Relaxed crystal structures

SnVS2 (P63/mmc), relaxed in r2SCAN:
{"group": "P6_3/mmc", "cell": {"a": 3.259, "c": 16.943}, "sites": [["Sn", "2a", 0, 0, 0], ["V", "2c", "1/3", "2/3", 0.25], ["S", "4e", 0, 0, 0.1655]]}

GeNbS2 (P63/mmc), relaxed in PBE:
{"group": "P6_3/mmc", "cell": {"a": 3.29, "c": 16.872}, "sites": [["Ge", "2a", 0, 0, 0], ["Nb", "2c", "1/3", "2/3", 0.25], ["S", "4e", 0, 0, 0.1565]]}

PbNbS2 (P63/mmc), relaxed in r2SCAN:
{"group": "P6_3/mmc", "cell": {"a": 3.376, "c": 16.998}, "sites": [["Pb", "2a", 0, 0, 0], ["Nb", "2b", 0, 0, 0.25], ["S", "4f", "1/3", "2/3", 0.1587]]}

SnNbS2 (R-3m), relaxed in PBE:
{"group": "R-3m", "cell": {"a": 3.346, "c": 26.681}, "sites": [["Sn", "3a", 0, 0, 0], ["Nb", "3b", 0, 0, 0.5], ["S", "6c", 0, 0, 0.1075]]}

SnNbS2 (P-6m2), relaxed in r2SCAN:
{"group": "P-6m2", "cell": {"a": 3.344, "c": 8.718}, "sites": [["Sn", "1a", 0, 0, 0], ["Nb", "1d", "1/3", "2/3", 0.5], ["S", "2g", 0, 0, 0.3221]]}
